Relaxed structures: amorphous Si55Mg32Al13 oxide

A learned potential made each cell by melting and quenching, and DFT then relaxed it at 0 K.

A cell of the glass, with its volume free (Al4Mg12O60Si21), relaxed in r2SCAN+rVV10:
97
Lattice="10.5487 0 0 0 10.5487 0 0 0 10.5487" pbc="T T T"
O 1.701 0.057 0.075
O 7.923 1.179 0.34
Si 1.928 7.446 0.279
Si 3.378 10.06 0.315
O 5.054 9.727 0.356
O 1.79 2.879 0.604
O 6.099 5.72 0.633
Si 7.934 2.843 0.783
O 2.927 8.555 0.835
O 4.219 3.916 1.211
Mg 6.616 10.379 1.229
O 1.374 6.606 1.499
O 3.407 0.607 1.63
Mg 0.76 1.153 1.592
O 10.311 10.058 1.598
O 9.262 2.972 1.7
O 6.693 3.328 1.679
Si 5.598 4.57 1.676
O 7.716 9.116 2.177
Mg 2.877 3.235 2.453
Si 9.174 9.659 2.615
O 10.437 5.053 2.725
O 5.821 0.229 2.936
Si 1.268 5.853 2.904
Si 4.277 0.646 3.039
Si 9.941 3.564 3.053
O 5.468 5.203 3.16
O 8.888 0.608 3.331
O 0.627 2.508 3.352
O 2.414 4.848 3.397
O 9.661 8.438 3.601
O 3.989 2.092 3.665
Mg 6.569 9.233 4.046
O 1.238 6.92 4.132
O 3.749 10.112 4.131
O 8.877 3.843 4.263
O 1.277 9.608 4.292
Si 0.415 8.269 4.5
Si 8.387 0.792 4.847
Si 5.265 5.179 4.775
O 7.115 1.767 5.231
Si 2.551 10.018 5.21
O 4.268 6.403 5.256
O 8.003 9.864 5.321
Mg 0.746 2.14 5.385
O 4.422 3.968 5.421
Mg 2.716 5 5.364
O 6.761 5.123 5.362
Mg 5.078 2.16 5.501
Si 8.32 4.779 5.48
O 9.029 6.233 5.552
O 9.486 1.554 5.786
O 5.882 8.522 5.759
O 2.103 0.833 5.985
O 0.148 8.123 6.088
O 1.074 3.987 6.164
Al 4.411 7.839 6.276
O 3.033 8.923 6.282
Al 8.053 2.254 6.81
Si 9.632 7.139 6.755
O 8.58 3.962 6.883
Mg 7.27 9.162 6.948
O 4.287 1.085 7.134
O 2.42 5.662 7.414
O 6.36 2.427 7.454
Si 0.985 4.843 7.523
O 10.353 5.984 7.715
O 8.65 7.958 7.707
Al 2.656 0.528 7.796
O 4.422 7.361 8.081
O 1.109 10.232 8.127
Si 5.505 1.218 8.209
O 8.479 1.214 8.158
O 6.172 10.239 8.305
O 6.907 5.557 8.605
Si 3.581 6.013 8.584
O 2.296 2.094 8.742
Mg 6.121 3.824 8.833
Mg 8.849 4.914 8.833
O 0.59 4.032 8.904
O 4.288 4.615 8.896
O 3.58 9.99 9.125
Al 5.225 9.009 9.27
Si 8.99 0.957 9.605
O 5.204 1.977 9.604
Si 0.717 9.797 9.59
Si 1.118 2.667 9.69
O 6.638 7.981 9.726
Mg 9.011 8.093 9.668
O 9.576 9.972 9.681
O 7.975 3.503 9.883
O 2.684 6.421 9.856
O 10.328 1.803 10.003
Si 6.994 6.398 9.982
O 0.706 8.173 9.956
Mg 3.692 3.09 10.088
O 8.603 6.351 10.29

A cell of the glass, with its volume free (Al6Mg12O63Si21), relaxed in r2SCAN+rVV10:
102
Lattice="10.9089 0 0 0 10.9089 0 0 0 10.9089" pbc="T T T"
O 0.648 3.768 0.156
Al 0.226 2.062 0.337
O 7.44 9.16 0.358
O 0.96 9.112 0.635
Mg 6.575 2.473 0.746
Si 10.251 9.145 0.652
Mg 8.199 0.192 0.852
Al 2.058 4.404 0.949
O 4.763 5.51 0.934
Mg 4.957 7.462 0.938
O 9.485 7.75 1.127
O 2.805 7.519 1.214
O 3.929 0.683 1.269
O 6.884 6.791 1.321
O 1.301 1.104 1.428
O 4.953 9.361 1.439
Si 7.92 7.966 1.475
O 3.031 3.155 1.684
O 9.743 10.261 1.726
O 6.536 0.725 1.786
Si 2.74 1.621 1.917
O 10.021 2.34 1.862
O 7.695 3.696 1.952
Si 5.205 10.795 2.085
Mg 6.353 5.148 2.151
O 2.07 5.394 2.424
Si 9.211 3.558 2.587
Si 2.2 7.037 2.674
Mg 10.759 0.648 2.837
O 9.982 4.966 2.813
O 0.716 7.484 3.025
O 7.776 8.39 3.066
O 2.75 1.428 3.532
O 4.923 0.007 3.713
O 5.152 4.627 3.822
Al 10.74 6.168 3.808
Mg 3.308 5.005 3.913
O 3.275 7.138 3.892
O 9.195 2.912 4.109
O 7.248 5.901 4.094
Si 7.915 7.395 4.346
O 0.429 0.217 4.614
Si 3.745 0.708 4.551
O 9.484 7.12 4.661
Si 6.256 4.899 4.953
O 0.899 5.813 5.229
O 6.959 3.492 5.327
O 2.992 10.48 5.428
Si 8.494 3.003 5.523
O 4.145 1.844 5.649
O 7.181 7.97 5.618
Mg 3.174 8.246 5.668
O 2.897 4.318 5.841
Si 1.299 10.467 5.752
O 1.244 8.866 5.879
Mg 10.389 8.19 6.005
O 8.514 1.495 6.096
O 5.776 5.534 6.395
Si 1.873 5.578 6.492
Si 3.58 3.018 6.609
O 9.175 4.07 6.552
O 9.188 9.696 6.601
O 6.69 10.591 6.744
Si 8.265 0.114 6.826
O 2.902 6.739 6.922
Al 6.521 8.796 6.921
O 4.786 8.758 7.138
O 1.133 0.283 7.233
O 4.868 3.363 7.491
O 2.385 2.552 7.589
Si 5.74 4.689 7.816
Mg 4.94 10.724 7.811
O 1.066 5.166 7.857
O 10.297 7.736 7.877
Si 8.827 4.214 8.158
O 7.216 4.333 8.29
O 8.711 0.239 8.401
Si 1.984 1.099 8.357
Al 9.294 9.094 8.422
Mg 4.049 7.464 8.529
O 7.483 8.646 8.515
O 9.304 2.787 8.749
O 3.349 0.359 8.752
Al 0.007 6.387 8.784
O 9.541 5.363 8.967
O 4.908 5.495 8.968
Mg 1.487 3.739 9.223
Si 8.844 1.452 9.506
O 1.235 1.762 9.603
O 5.705 10.323 9.572
O 2.952 8.626 9.801
Si 6.518 8.97 9.876
O 5.481 7.772 9.979
O 9.807 9.338 10.03
O 0.997 6.818 10.159
O 2.922 4.631 10.295
O 7.512 1.48 10.353
O 5.359 3.343 10.506
Si 4.551 4.689 10.468
Mg 3.922 10.284 10.465
O 9.925 1.005 10.575
Si 1.875 7.997 10.807

A cell of the glass, with its volume free (Al4Mg13O61Si21), relaxed in r2SCAN+rVV10:
99
Lattice="11.0581 0 0 0 11.0581 0 0 0 11.0581" pbc="T T T"
O 3.962 9.633 0.021
O 8.974 9.115 0.14
Si 4.603 2.584 0.189
Si 7.512 9.785 0.235
Si 8.664 4.944 0.253
O 1.536 0.267 0.447
Mg 3.876 5.308 0.444
O 8.362 6.54 0.465
O 10.3 4.749 0.679
O 1.735 5.895 0.762
O 5.465 3.811 0.947
O 4.694 7.281 1.226
O 4.033 1.632 1.371
Mg 3.311 10.739 1.414
O 7.988 4.161 1.508
O 10.293 1.302 1.717
Si 0.787 0.959 1.75
O 7.341 10.27 1.752
Mg 10.621 3.226 2.092
O 1.451 2.378 2.208
Si 6.553 3.823 2.185
O 3.244 4.797 2.352
Si 1.91 5.728 2.425
Si 4.759 8.01 2.701
Mg 3.227 2.82 2.828
O 3.812 9.295 2.813
O 0.603 4.858 2.876
O 1.383 10.926 2.926
O 6.665 2.456 2.971
O 6.316 8.272 3.142
O 5.982 5.003 3.154
O 1.768 7.103 3.153
Si 7.093 9.75 3.258
O 4.281 6.967 3.846
O 6.107 10.789 3.927
O 9.978 3.52 4.044
Mg 2.484 8.542 4.059
Al 6.147 1.411 4.241
O 8.3 9.224 4.2
Si 4.989 5.559 4.313
Si 11.039 4.69 4.385
O 4.456 1.91 4.541
Si 1.143 0.028 4.558
O 10.371 6.109 4.817
O 10.633 0.303 4.862
Mg 9.499 1.933 4.931
O 3.911 4.61 4.982
Mg 7.266 7.658 5.008
O 2.035 1.287 5.086
O 1.679 9.759 5.313
O 7.488 1.476 5.424
O 1.162 4.258 5.361
O 6.069 6.07 5.431
Mg 9.607 9.824 5.478
Si 3.484 1.526 5.795
Al 2.689 4.292 6.155
Si 10.104 6.899 6.211
O 10.694 8.395 6.312
O 8.518 7.025 6.437
O 4.076 0.277 6.615
O 6.246 8.258 6.675
O 3.226 2.742 6.837
Si 8.021 0.973 6.899
O 9.417 1.814 6.927
Si 5.652 6.756 6.932
O 4.035 6.821 6.997
O 8.379 10.436 6.958
O 10.673 5.887 7.382
Mg 1.146 9.239 7.36
O 2.204 4.839 7.744
Mg 7.83 8.673 7.71
O 3.164 9.351 8.031
O 7.07 1.457 8.111
O 6.329 5.923 8.081
Si 3.932 10.767 8.145
Mg 10.72 1.329 8.181
Si 1.016 5.829 8.206
O 1.604 7.342 8.261
Mg 8.173 5.761 8.379
Al 3.353 7.636 8.36
O 0.56 10.683 8.541
O 5.44 10.606 8.731
Mg 2.568 3.018 8.83
O 3.135 0.768 9.07
O 8.71 7.58 9.074
O 0.91 2.151 9.328
Si 6.372 0.72 9.368
O 0.671 5.148 9.615
Al 1.501 0.541 9.746
O 8.471 4.517 9.814
O 4.182 7.241 9.855
O 5.593 1.8 10.245
O 7.49 11.031 10.263
O 3.576 3.563 10.448
Si 9.174 7.635 10.61
O 10.743 7.237 10.826
O 6.395 8.678 10.824
Si 4.791 8.309 10.93
Si 0.325 5.776 11.034

A cell of the glass, with its volume free (Al4Mg12O60Si21), relaxed in r2SCAN+rVV10:
97
Lattice="10.599 0 0 0 10.599 0 0 0 10.599" pbc="T T T"
Si 9.507 4.244 0.018
Si 1.43 8.054 0.112
O 1.954 4.058 0.178
Si 6.407 4.237 0.219
O 7.949 4.711 0.205
O 10.396 5.543 0.302
Mg 4.325 6.629 0.325
Si 7.151 8.197 0.39
O 2.243 9.476 0.362
Si 2.852 2.827 0.581
O 2.266 1.327 0.72
O 7.276 9.749 0.797
O 9.935 3.124 1.139
O 5.426 0.991 1.228
Si 9.722 1.524 1.184
O 8.125 1.43 1.38
Mg 1.694 5.692 1.423
O 0.707 7.63 1.48
Si 6.916 0.421 1.695
O 7.656 7.338 1.655
O 5.916 4.232 1.784
Mg 3.271 10.495 1.83
Mg 9.727 6.517 1.928
O 3.535 3.114 2.036
O 3.667 5.736 2.024
O 10.526 0.824 2.423
Si 4.446 4.399 2.468
O 4.082 9.067 2.778
O 0.651 5.389 3.035
O 6.933 0.171 3.269
O 8.339 5.761 3.4
Al 7.26 7.151 3.363
O 2.4 0.861 3.575
Si 0.794 1.22 3.713
O 5.555 7 3.775
O 0.559 2.823 3.939
Si 4.648 8.333 4.048
O 4.672 4.254 4.091
O 7.381 3.358 4.227
O 7.903 8.521 4.232
Si 0.613 4.424 4.27
O 4.821 1.428 4.394
Si 8.195 4.698 4.616
Si 7.04 9.827 4.574
Al 5.717 2.907 4.703
Si 3.385 1.032 4.947
O 5.553 9.322 5.008
O 0.252 0.549 5.06
O 9.798 4.61 5.119
O 3.475 7.739 5.118
Mg 3.877 5.722 5.199
O 1.886 4.605 5.353
O 7.641 0.21 5.742
Mg 9.687 1.912 5.798
O 7.406 5.557 5.77
O 3.062 10.281 5.807
O 2.831 2.232 5.887
Si 3.041 8.735 6.419
O 5.736 2.916 6.454
O 8.494 3.161 6.617
Si 2.001 3.423 6.596
O 1.435 8.549 6.716
Mg 0.839 10.464 6.839
O 0.495 2.907 6.889
O 4.883 5.548 6.858
Si 6.457 5.691 7.082
Si 7.083 2.958 7.331
Mg 9.856 4.473 7.309
O 9.34 8.074 7.33
Si 7.938 0.26 7.356
O 9.526 0.556 7.419
O 3.948 8.473 7.661
O 0.434 5.916 7.81
O 6.858 7.072 7.785
Al 0.36 7.63 7.822
O 2.659 4.093 7.889
O 7.211 1.518 8.065
O 6.859 4.415 8.094
O 7.28 9.54 8.058
Si 8.045 8.076 8.229
Mg 4.508 4.215 8.441
O 1.464 0.688 8.483
Mg 10.467 1.849 8.653
Mg 5.233 9.168 8.83
O 9.811 3.635 9.146
O 5.08 0.367 9.305
Mg 1.448 5.183 9.274
O 0.581 8.404 9.38
O 8.243 7.886 9.816
O 4.02 2.648 10.033
Al 1.432 0.235 10.134
O 5.272 5.129 10.058
O 6.448 2.722 10.175
Si 5.276 1.582 10.251
O 2.43 6.769 10.338
O 10.322 0.829 10.444
O 5.639 7.996 10.438

A cell of the glass, with its volume free (Al6Mg12O63Si21), relaxed in r2SCAN+rVV10:
102
Lattice="10.8242 0 0 0 10.8242 0 0 0 10.8242" pbc="T T T"
Mg 3.848 9.033 0.095
Al 9.404 2.518 0.272
O 10.635 3.809 0.291
O 7.979 7.118 0.277
O 3.85 2.931 0.353
Mg 1.95 3.736 0.523
Si 9.289 10.45 0.539
O 7.623 10.67 0.575
Si 10.454 5.345 0.741
O 2.271 7.989 0.741
O 5.602 6.17 0.777
Si 6.56 7.568 0.798
O 3.457 10.781 0.817
O 6.275 3.233 1.274
O 1.093 5.589 1.428
O 8.721 2.207 1.885
O 9.325 5.44 1.886
Mg 6.841 1.076 1.952
Al 5.827 4.806 1.968
O 9.608 10.111 2.111
O 4.265 8.443 2.212
Si 2.63 8.139 2.299
O 6.807 8.276 2.258
Mg 3.568 0.022 2.79
O 2.079 3.858 2.785
O 4.467 4.482 2.912
Si 1.605 5.441 2.966
O 2.021 9.484 2.951
O 5.697 10.559 2.973
O 7.013 5.286 3.126
O 2.555 6.734 3.14
Mg 8.563 8.762 3.101
Si 5.472 8.946 3.239
Si 8.598 5.091 3.289
Mg 0.239 9.876 3.404
O 3.887 1.863 3.503
Si 8.679 2.208 3.505
Si 3.484 3.424 3.599
O 10.399 8.053 3.595
O 7.163 1.798 3.836
O 9.072 3.714 3.96
O 0.461 5.547 4.08
O 9.726 1.153 4.202
O 8.834 6.25 4.41
O 5.963 8.014 4.449
O 4.102 9.626 4.518
Si 10.363 6.807 4.578
Mg 5.536 1.249 4.761
O 8.389 9.718 4.861
Mg 6.438 6.169 4.954
O 3.163 3.945 5.11
Si 9.405 0.045 5.385
O 0.089 10.251 5.613
O 5.642 4.683 5.802
O 2.378 7.803 5.855
Si 3.483 9.016 5.866
Mg 6.804 9.01 5.904
O 10.686 7.057 6.124
Si 4.389 3.829 6.228
O 4.622 2.227 6.341
O 6.241 0.158 6.436
O 7.244 7.162 6.419
O 8.831 0.795 6.677
O 2.816 10.283 6.663
O 4.71 8.442 6.823
Si 1.203 7.401 6.933
Al 1.068 10.25 7.122
Si 7.401 0.814 7.44
Mg 4.371 0.598 7.45
O 3.758 4.557 7.618
O 7.08 2.384 7.78
O 1.563 6.102 7.866
Si 7.447 6.651 7.896
O 0.991 8.649 7.932
O 0.738 0.825 8.053
O 7.562 5.039 8.124
O 1.437 3.386 8.215
Si 2.324 4.724 8.343
O 8.689 7.432 8.484
Si 4.847 8.31 8.454
O 5.979 7.079 8.669
O 7.462 10.699 8.722
O 3.228 1.367 8.812
Si 1.635 1.869 8.831
Si 7.273 3.616 8.813
O 4.942 9.896 8.89
O 3.649 7.625 9.311
O 5.761 3.863 9.573
Mg 4.696 5.744 9.705
O 2.649 5.113 9.909
O 8.256 3.207 9.987
Mg 1.726 7.052 9.964
Al 9.256 7.655 10.067
Al 6.404 10.426 10.081
O 10.542 6.456 10.39
O 5.573 1.232 10.462
O 1.616 1.974 10.466
O 9.77 9.213 10.465
Al 3.312 1.293 10.613
O 9.962 0.947 10.755
Si 5.425 2.807 10.807
O 5.841 8.764 10.773
